Relaxed structures: P63/mmc Ti(10-10) on Ibam V6Si5(110)

6 cells of Ti(10-10) on 2 of V6Si5(110), with [0001] along [001]; the film is strained by +3.4% and −0.7% in the plane and −0.7% along its normal. The learned potential PET-MAD placed the film on the substrate, for up to three pairs of terminations. DFT then relaxed up to 6 Å on each side of the interface, with the rest of the substrate held and the rest of the film rigid, and the same atoms of each slab alone.

The interface (Si40Ti60V48), relaxed in r2SCAN+rVV10:
148
Lattice="4.7929 0 0 0 17.4639 0 0 0 38.4" pbc="T T F"
Si 0.001 4.029 6.976
Si 2.398 12.761 6.976
Si 0 8.625 7.123
Si 2.397 17.357 7.123
V 4.787 6.312 7.534
V 2.39 15.043 7.534
V 1.145 1.94 7.61
V 3.647 1.941 7.61
V 1.251 10.673 7.61
V 3.542 10.672 7.61
V 2.398 4.67 8.082
V 2.397 8.053 8.104
V 0.002 13.402 8.082
V 0 16.785 8.104
V 4.788 3.926 9.498
V 2.392 12.658 9.498
Si 2.395 2.611 9.576
Si 1.206 6.397 9.583
Si 3.582 6.398 9.586
Si 4.791 11.343 9.576
Si 1.186 15.13 9.586
Si 3.602 15.129 9.583
V 2.395 0.004 9.731
Si 0 1.211 9.689
V 4.792 8.736 9.731
Si 2.396 9.943 9.689
V 2.394 4.63 10.854
V 4.79 13.362 10.854
V 2.393 7.994 11.322
V 4.79 16.726 11.322
V 1.191 2.036 11.692
V 3.601 2.035 11.691
V 4.792 6.47 11.724
V 1.205 10.767 11.691
V 3.587 10.768 11.692
V 2.395 15.202 11.724
Si 4.792 4.134 11.949
Si 2.396 12.866 11.949
Si 2.397 0.024 12.395
Si 0 8.756 12.395
Si 2.397 5.943 12.778
Si 0 14.675 12.778
Si 2.397 3.561 13.128
Si 0 12.293 13.128
Si 0 0.748 13.512
Si 2.397 9.48 13.512
Si 0 5.376 13.983
Si 2.397 14.108 13.983
V 0 3.036 14.176
V 1.198 7.465 14.23
V 3.595 7.465 14.23
V 2.397 11.768 14.176
V 1.198 16.197 14.23
V 3.595 16.197 14.23
V 2.451 1.471 14.557
V 4.738 10.203 14.557
V 2.444 4.9 15.061
V 4.744 13.632 15.061
V 0.086 0.749 16.245
Si 1.286 3.081 16.21
V 2.311 9.48 16.245
Si 1.109 11.813 16.21
Si 3.693 3.097 16.318
Si 4.712 8.246 16.298
Si 3.495 11.829 16.319
Si 2.477 16.978 16.298
Si 2.306 6.901 16.384
Si 0.09 15.633 16.384
V 4.74 5.607 16.526
V 2.449 14.34 16.526
V 2.484 1.528 17.727
V 4.705 10.26 17.728
V 2.402 4.757 17.752
V 4.786 13.489 17.752
V 0.31 3.304 18.385
V 3.411 7.525 18.432
V 2.084 12.036 18.385
V 3.778 16.257 18.432
V 1.021 7.479 18.453
V 1.375 16.211 18.453
Si 0.115 0.941 18.781
Si 2.282 9.673 18.782
Si 4.397 5.474 19.238
Si 2.792 14.206 19.239
Si 3.079 3.042 19.655
Si 4.109 11.775 19.655
Si 2.602 0.374 19.908
Si 4.587 9.106 19.909
Ti 1.911 5.459 20.452
Ti 0.485 14.192 20.451
Ti 0.966 2.353 20.753
Ti 1.429 11.085 20.754
Ti 2.103 8.309 20.948
Ti 0.293 17.042 20.948
Ti 4.401 7.011 21.36
Ti 2.787 15.743 21.36
Ti 4.065 4.271 21.627
Ti 3.123 13.003 21.627
Ti 3.43 1.424 22.005
Ti 3.757 10.156 22.004
Ti 1.475 6.662 23.225
Ti 0.914 15.395 23.224
Ti 1.294 3.803 23.305
Ti 1.097 12.536 23.305
Ti 1.108 0.966 23.418
Ti 1.284 9.698 23.418
Ti 3.76 5.367 24.15
Ti 3.697 8.248 24.093
Ti 3.486 16.98 24.093
Ti 3.424 14.099 24.15
Ti 3.624 2.446 24.302
Ti 3.559 11.179 24.301
Ti 1.197 2.426 25.846
Ti 1.197 5.337 25.846
Ti 1.197 8.247 25.846
Ti 1.197 11.158 25.846
Ti 1.197 14.069 25.846
Ti 1.197 16.979 25.846
Ti 3.594 0.971 26.686
Ti 3.594 3.881 26.686
Ti 3.594 6.792 26.686
Ti 3.594 9.703 26.686
Ti 3.594 12.613 26.686
Ti 3.594 15.524 26.686
Ti 1.188 0.971 28.374
Ti 1.188 3.881 28.374
Ti 1.188 6.792 28.374
Ti 1.188 9.702 28.374
Ti 1.188 12.613 28.374
Ti 1.188 15.524 28.374
Ti 3.585 2.428 29.181
Ti 3.585 5.339 29.181
Ti 3.585 8.249 29.181
Ti 3.585 11.16 29.181
Ti 3.585 14.07 29.181
Ti 3.585 16.981 29.181
Ti 1.188 2.416 30.746
Ti 1.188 5.326 30.746
Ti 1.188 8.237 30.746
Ti 1.188 11.148 30.746
Ti 1.188 14.058 30.746
Ti 1.188 16.969 30.746
Ti 3.579 0.968 31.524
Ti 3.579 3.879 31.524
Ti 3.579 6.79 31.524
Ti 3.579 9.7 31.524
Ti 3.579 12.611 31.524
Ti 3.579 15.521 31.524

The strained slab of P63/mmc Ti(10-10) alone (Ti60), relaxed in r2SCAN+rVV10:
60
Lattice="4.7929 0 0 0 17.4639 0 0 0 24" pbc="T T F"
Ti 1.191 2.452 6.666
Ti 1.191 5.363 6.666
Ti 1.191 8.273 6.666
Ti 1.191 11.184 6.666
Ti 1.191 14.095 6.666
Ti 1.191 17.005 6.666
Ti 3.594 0.996 7.476
Ti 3.594 3.907 7.476
Ti 3.594 6.817 7.476
Ti 3.594 9.728 7.476
Ti 3.594 12.639 7.476
Ti 3.594 15.55 7.476
Ti 1.197 0.997 9.041
Ti 1.197 3.907 9.041
Ti 1.197 6.818 9.041
Ti 1.197 9.729 9.041
Ti 1.197 12.639 9.041
Ti 1.197 15.55 9.041
Ti 3.594 2.452 9.901
Ti 3.594 5.363 9.901
Ti 3.594 8.273 9.901
Ti 3.594 11.184 9.901
Ti 3.594 14.095 9.901
Ti 3.594 17.005 9.901
Ti 1.2 2.453 11.576
Ti 1.2 5.364 11.576
Ti 1.2 8.274 11.576
Ti 1.2 11.185 11.576
Ti 1.2 14.096 11.576
Ti 1.2 17.006 11.576
Ti 3.596 0.998 12.416
Ti 3.596 3.909 12.416
Ti 3.596 6.819 12.416
Ti 3.596 9.73 12.416
Ti 3.596 12.64 12.416
Ti 3.596 15.551 12.416
Ti 1.19 0.998 14.105
Ti 1.19 3.908 14.105
Ti 1.19 6.819 14.105
Ti 1.19 9.729 14.105
Ti 1.19 12.64 14.105
Ti 1.19 15.551 14.105
Ti 3.588 2.455 14.912
Ti 3.588 5.366 14.912
Ti 3.588 8.276 14.912
Ti 3.588 11.187 14.912
Ti 3.588 14.098 14.912
Ti 3.588 17.008 14.912
Ti 1.191 2.443 16.476
Ti 1.191 5.353 16.476
Ti 1.191 8.264 16.476
Ti 1.191 11.175 16.476
Ti 1.191 14.085 16.476
Ti 1.191 16.996 16.476
Ti 3.581 0.995 17.255
Ti 3.581 3.906 17.255
Ti 3.581 6.817 17.255
Ti 3.581 9.727 17.255
Ti 3.581 12.638 17.255
Ti 3.581 15.549 17.255

The interface (Si40Ti60V48), relaxed in r2SCAN+rVV10:
148
Lattice="4.7929 0 0 0 17.4639 0 0 0 38.4" pbc="T T F"
Si 2.407 5.856 6.759
Si 0.011 14.588 6.759
Si 2.384 3.506 7.125
Si 4.781 12.238 7.125
Si 4.791 0.768 7.84
Si 4.792 5.385 7.846
Si 2.394 9.5 7.84
Si 2.396 14.117 7.846
V 4.788 3.085 8.231
V 2.392 11.817 8.231
V 1.241 7.418 8.335
V 3.559 7.421 8.334
V 1.163 16.153 8.334
V 3.637 16.15 8.335
V 2.396 1.527 8.745
V 4.792 10.259 8.745
V 2.393 4.894 9.079
V 4.79 13.626 9.079
V 4.791 0.764 10.315
Si 0 8.179 10.318
V 2.395 9.496 10.315
Si 2.397 16.91 10.318
Si 1.192 3.185 10.377
Si 3.597 3.185 10.377
Si 1.2 11.917 10.377
Si 3.588 11.917 10.377
V 4.792 5.545 10.49
Si 2.398 6.834 10.477
V 2.395 14.277 10.49
Si 0.001 15.566 10.477
V 2.394 1.44 11.644
V 4.791 10.172 11.644
V 2.394 4.836 12.117
V 4.791 13.568 12.117
V 0 3.3 12.524
V 1.198 7.603 12.47
V 3.595 7.603 12.47
V 2.397 12.032 12.524
V 1.198 16.335 12.47
V 3.595 16.335 12.47
Si 0 0.96 12.718
Si 2.397 9.692 12.718
Si 0 5.588 13.188
Si 2.397 14.32 13.188
Si 2.397 2.775 13.572
Si 0 11.507 13.572
Si 2.397 0.393 13.922
Si 0 9.125 13.922
Si 2.397 6.312 14.306
Si 0 15.044 14.306
Si 4.764 2.206 14.766
Si 2.425 10.938 14.766
V 1.164 4.301 15.037
V 3.571 4.296 15.027
V 2.395 8.599 14.975
V 1.232 13.033 15.037
V 3.618 13.028 15.027
V 0.001 17.331 14.975
V 4.778 7.082 15.396
V 2.411 15.814 15.396
V 2.328 1.712 15.86
V 0.068 10.444 15.86
V 2.358 6.311 16.928
V 0.039 15.041 16.929
Si 4.676 5.119 17.047
Si 2.513 13.85 17.047
Si 3.643 8.67 17.093
Si 3.547 17.401 17.093
V 4.7 2.44 17.248
Si 2.354 3.725 17.169
Si 1.235 8.629 17.155
V 2.49 11.169 17.248
Si 0.044 12.456 17.17
Si 1.162 17.36 17.156
V 2.231 1.611 18.609
V 4.653 7.004 18.648
V 0.168 10.343 18.611
V 2.539 15.735 18.649
V 1.003 4.356 19.088
V 1.394 13.086 19.088
V 4.64 0.144 19.233
V 3.419 4.551 19.224
V 2.549 8.875 19.232
V 3.771 13.284 19.223
Si 2.202 6.575 19.452
Si 0.198 15.306 19.453
Si 4.357 2.423 19.789
Si 2.837 11.154 19.789
Ti 0.793 8.325 20.97
Ti 1.606 17.055 20.972
Ti 1.754 2.489 21.075
Ti 0.652 11.22 21.079
Ti 1.076 5.404 21.329
Ti 1.33 14.138 21.328
Ti 3.433 6.816 21.705
Ti 3.764 15.549 21.707
Ti 3.971 0.963 21.869
Ti 3.918 3.837 21.904
Ti 3.228 9.694 21.867
Ti 3.282 12.569 21.903
Ti 1.415 1.029 23.533
Ti 1.094 6.911 23.518
Ti 0.995 9.76 23.534
Ti 1.315 15.643 23.519
Ti 1.34 3.882 23.622
Ti 1.069 12.614 23.622
Ti 3.64 5.391 24.278
Ti 3.503 8.291 24.346
Ti 3.562 14.122 24.278
Ti 3.7 17.023 24.347
Ti 3.679 2.456 24.38
Ti 3.523 11.188 24.379
Ti 1.206 2.479 26.036
Ti 1.206 5.39 26.036
Ti 1.206 8.3 26.036
Ti 1.206 11.211 26.036
Ti 1.206 14.121 26.036
Ti 1.206 17.032 26.036
Ti 3.602 1.024 26.875
Ti 3.602 3.934 26.875
Ti 3.602 6.845 26.875
Ti 3.602 9.755 26.875
Ti 3.602 12.666 26.875
Ti 3.602 15.577 26.875
Ti 1.196 1.023 28.564
Ti 1.196 3.934 28.564
Ti 1.196 6.845 28.564
Ti 1.196 9.755 28.564
Ti 1.196 12.666 28.564
Ti 1.196 15.577 28.564
Ti 3.594 2.481 29.371
Ti 3.594 5.391 29.371
Ti 3.594 8.302 29.371
Ti 3.594 11.213 29.371
Ti 3.594 14.123 29.371
Ti 3.594 17.034 29.371
Ti 1.197 2.469 30.936
Ti 1.197 5.379 30.936
Ti 1.197 8.29 30.936
Ti 1.197 11.2 30.936
Ti 1.197 14.111 30.936
Ti 1.197 17.022 30.936
Ti 3.587 1.021 31.714
Ti 3.587 3.932 31.714
Ti 3.587 6.842 31.714
Ti 3.587 9.753 31.714
Ti 3.587 12.664 31.714
Ti 3.587 15.574 31.714
